Relaxed structures: P42/nmc HfO2(001) on Fm-3m LuN(100)

4 cells of HfO2(001) on 5 of LuN(100), with [010] along [01-3]; the film is strained by +4.6% and +4.6% in the plane and −1.7% along its normal. The learned potential PET-MAD placed the film on the substrate, for up to three pairs of terminations. DFT then relaxed up to 6 Å on each side of the interface, with the rest of the substrate held and the rest of the film rigid, and the same atoms of each slab alone.

The interface (28 Hf, 50 Lu, 50 N and 56 O atoms), relaxed in r2SCAN+rVV10:
184
Lattice="3.3346 6.6692 0 -6.6692 3.3346 0 0 0 53.76" pbc="T T F"
N 0.001 0.001 6.551
Lu -1.666 1.668 6.551
N -3.334 3.335 6.551
N 0.001 3.335 6.551
Lu -5.001 5.002 6.551
Lu -1.666 5.002 6.551
Lu 1.668 5.002 6.551
N -3.334 6.67 6.551
N 0.001 6.67 6.551
Lu -1.666 8.337 6.551
N -1.667 1.67 8.832
N -5.002 5.004 8.832
N -1.668 5.004 8.832
N 1.667 5.004 8.832
N -1.667 8.339 8.832
Lu -6.668 3.334 8.851
Lu -3.333 3.334 8.851
Lu 0.002 3.334 8.851
Lu -3.333 6.668 8.851
Lu 0.001 6.668 8.851
N 0 0 11.192
Lu -1.667 1.667 11.192
N -3.335 3.335 11.192
N 0 3.335 11.192
Lu -5.002 5.002 11.192
Lu -1.667 5.002 11.192
Lu 1.667 5.002 11.192
N -3.335 6.669 11.192
N 0 6.669 11.192
Lu -1.667 8.336 11.192
Lu 0 0 13.55
N -1.667 1.667 13.55
Lu -3.335 3.335 13.55
Lu 0 3.335 13.55
N -5.002 5.002 13.55
N -1.667 5.002 13.55
N 1.667 5.002 13.55
Lu -3.335 6.669 13.55
Lu 0 6.669 13.55
N -1.667 8.336 13.55
N 0 0 15.908
Lu -1.667 1.667 15.908
N -3.335 3.335 15.908
N 0 3.335 15.908
Lu -5.002 5.002 15.908
Lu -1.667 5.002 15.908
Lu 1.667 5.002 15.908
N -3.335 6.669 15.908
N 0 6.669 15.908
Lu -1.667 8.336 15.908
Lu 0 0 18.265
N -1.667 1.667 18.265
Lu -3.335 3.335 18.265
Lu 0 3.335 18.265
N -5.002 5.002 18.265
N -1.667 5.002 18.265
N 1.667 5.002 18.265
Lu -3.335 6.669 18.265
Lu 0 6.669 18.265
N -1.667 8.336 18.265
N 0 0 20.623
Lu -1.667 1.667 20.623
N -3.335 3.335 20.623
N 0 3.335 20.623
Lu -5.002 5.002 20.623
Lu -1.667 5.002 20.623
Lu 1.667 5.002 20.623
N -3.335 6.669 20.623
N 0 6.669 20.623
Lu -1.667 8.336 20.623
Lu 0 0 22.981
N -1.667 1.667 22.981
Lu -3.335 3.335 22.981
Lu 0 3.335 22.981
N -5.002 5.002 22.981
N -1.667 5.002 22.981
N 1.667 5.002 22.981
Lu -3.335 6.669 22.981
Lu 0 6.669 22.981
N -1.667 8.336 22.981
Lu -1.665 1.664 25.333
N -6.631 3.334 25.349
N -3.369 3.331 25.348
N 0.04 3.301 25.313
Lu -5.004 4.982 25.311
Lu -1.663 5.004 25.318
Lu 1.658 4.995 25.334
N -0.03 6.703 25.298
Lu -1.663 8.354 25.315
N -3.344 6.671 25.37
N -1.663 1.657 27.547
N -1.607 5.017 27.505
N 1.602 5.02 27.572
Lu -3.189 3.313 27.746
Lu -0.004 3.382 27.697
Lu -0.029 6.644 27.669
Lu -3.321 6.658 27.665
Lu 3.214 6.669 27.736
N -4.869 4.949 28
N -1.78 8.347 27.973
O 0.213 2.832 29.797
O -2.818 3.859 29.808
O -0.269 7.109 29.811
O 3.063 6.279 29.87
Hf -4.699 5.074 30.084
O -3.428 6.676 30.075
Hf -2.004 8.186 30.163
Hf 1.309 6.444 30.782
Hf -1.274 3.474 30.945
O -4.804 3.272 31.308
O 0.05 4.982 31.597
O -1.829 1.614 31.674
O -1.403 7.573 32.249
O 0.634 2.511 32.368
O -2.518 4.285 32.508
O 2.276 5.909 32.546
Hf -3.873 2.594 33.089
Hf 1.176 4.237 33.271
Hf -0.454 1.036 33.35
Hf -1.97 5.997 33.407
O -5.276 3.634 34.134
O -3.71 6.896 34.074
O -2.075 2.008 34.201
O -0.221 5.371 34.268
O -1.102 7.999 34.919
O 0.599 3.053 34.982
O -2.619 4.874 35.077
O 2.384 6.549 35.06
Hf -0.875 4.224 35.942
Hf -4.209 5.891 35.942
Hf 0.792 7.559 35.942
Hf -2.542 9.226 35.942
O -1.705 2.555 36.932
O -5.039 4.222 36.932
O -0.038 5.89 36.932
O -3.372 7.557 36.932
O 0.797 3.389 37.484
O -2.538 5.056 37.484
O 2.464 6.724 37.484
O -0.87 8.391 37.484
Hf -0.041 1.722 38.475
Hf -3.375 3.39 38.475
Hf 1.627 5.057 38.475
Hf -1.708 6.724 38.475
O -1.705 2.561 39.464
O -5.04 4.228 39.464
O -0.038 5.895 39.464
O -3.373 7.562 39.464
O 0.794 3.393 40.017
O -2.54 5.06 40.017
O 2.462 6.727 40.017
O -0.873 8.395 40.017
Hf -0.875 4.224 41.008
Hf -4.209 5.891 41.008
Hf 0.792 7.559 41.008
Hf -2.542 9.226 41.008
O -2.027 2.719 41.915
O -5.362 4.387 41.915
O -0.36 6.054 41.915
O -3.695 7.721 41.915
O 0.085 3.76 42.868
O -3.249 5.428 42.868
O 1.753 7.095 42.868
O -1.582 8.762 42.868
Hf -1.008 2.192 43.719
Hf -4.342 3.859 43.719
Hf 0.659 5.527 43.719
Hf -2.675 7.194 43.719
O -2.527 3.249 44.527
O -5.861 4.917 44.527
O -0.859 6.584 44.527
O -4.194 8.251 44.527
O -1.431 1.292 45.662
O -4.766 2.959 45.662
O 0.236 4.627 45.662
O -3.099 6.294 45.662
Hf -2.976 2.375 46.433
Hf -6.311 4.042 46.433
Hf -1.309 5.709 46.433
Hf -4.644 7.377 46.433
O 1.16 2.327 47.24
O -2.175 3.994 47.24
O 2.827 5.662 47.24
O -0.508 7.329 47.24

The strained slab of P42/nmc HfO2(001) alone (28 Hf and 56 O atoms), relaxed in r2SCAN+rVV10:
84
Lattice="3.3346 6.6692 0 -6.6692 3.3346 0 0 0 30.72" pbc="T T F"
O -1.421 1.327 6.61
O -4.756 2.994 6.61
O 0.246 4.661 6.61
O -3.089 6.329 6.61
Hf 0.185 0.523 7.412
Hf -3.15 2.191 7.412
Hf 1.852 3.858 7.412
Hf -1.483 5.525 7.412
O -2.063 3.73 8.18
O -5.397 5.397 8.18
O -0.395 7.064 8.18
O -3.73 8.732 8.18
O -0.673 0.941 9.32
O -4.007 2.608 9.32
O 0.995 4.276 9.32
O -2.34 5.943 9.32
Hf 0.411 2.517 10.124
Hf -2.924 4.184 10.124
Hf 2.078 5.851 10.124
Hf -1.257 7.519 10.124
O -1.403 3.118 10.973
O -4.737 4.786 10.973
O 0.265 6.453 10.973
O -3.07 8.12 10.973
O 0.912 3.559 11.92
O -2.423 5.226 11.92
O 2.579 6.893 11.92
O -0.756 8.56 11.92
Hf -0.919 4.072 12.826
Hf -4.253 5.739 12.826
Hf 0.749 7.407 12.826
Hf -2.586 9.074 12.826
O -1.749 2.403 13.816
O -5.083 4.07 13.816
O -0.081 5.738 13.816
O -3.416 7.405 13.816
O 0.753 3.237 14.369
O -2.581 4.904 14.369
O 2.421 6.572 14.369
O -0.914 8.239 14.369
Hf -0.084 1.57 15.36
Hf -3.419 3.238 15.36
Hf 1.583 4.905 15.36
Hf -1.752 6.572 15.36
O -1.749 2.409 16.349
O -5.084 4.076 16.349
O -0.082 5.743 16.349
O -3.416 7.41 16.349
O 0.751 3.241 16.902
O -2.584 4.908 16.902
O 2.418 6.575 16.902
O -0.917 8.242 16.902
Hf -0.919 4.072 17.892
Hf -4.253 5.739 17.892
Hf 0.749 7.407 17.892
Hf -2.586 9.074 17.892
O -2.071 2.567 18.8
O -5.406 4.235 18.8
O -0.404 5.902 18.8
O -3.739 7.569 18.8
O 0.042 3.608 19.753
O -3.293 5.276 19.753
O 1.709 6.943 19.753
O -1.626 8.61 19.753
Hf -1.052 2.04 20.604
Hf -4.386 3.707 20.604
Hf 0.616 5.375 20.604
Hf -2.719 7.042 20.604
O -2.571 3.097 21.412
O -5.905 4.764 21.412
O -0.903 6.432 21.412
O -4.238 8.099 21.412
O -1.475 1.14 22.547
O -4.81 2.807 22.547
O 0.192 4.475 22.547
O -3.142 6.142 22.547
Hf -3.02 2.223 23.318
Hf -6.355 3.89 23.318
Hf -1.353 5.557 23.318
Hf -4.687 7.225 23.318
O -2.219 3.842 24.124
O -5.553 5.51 24.124
O -0.551 7.177 24.124
O -3.886 8.844 24.124
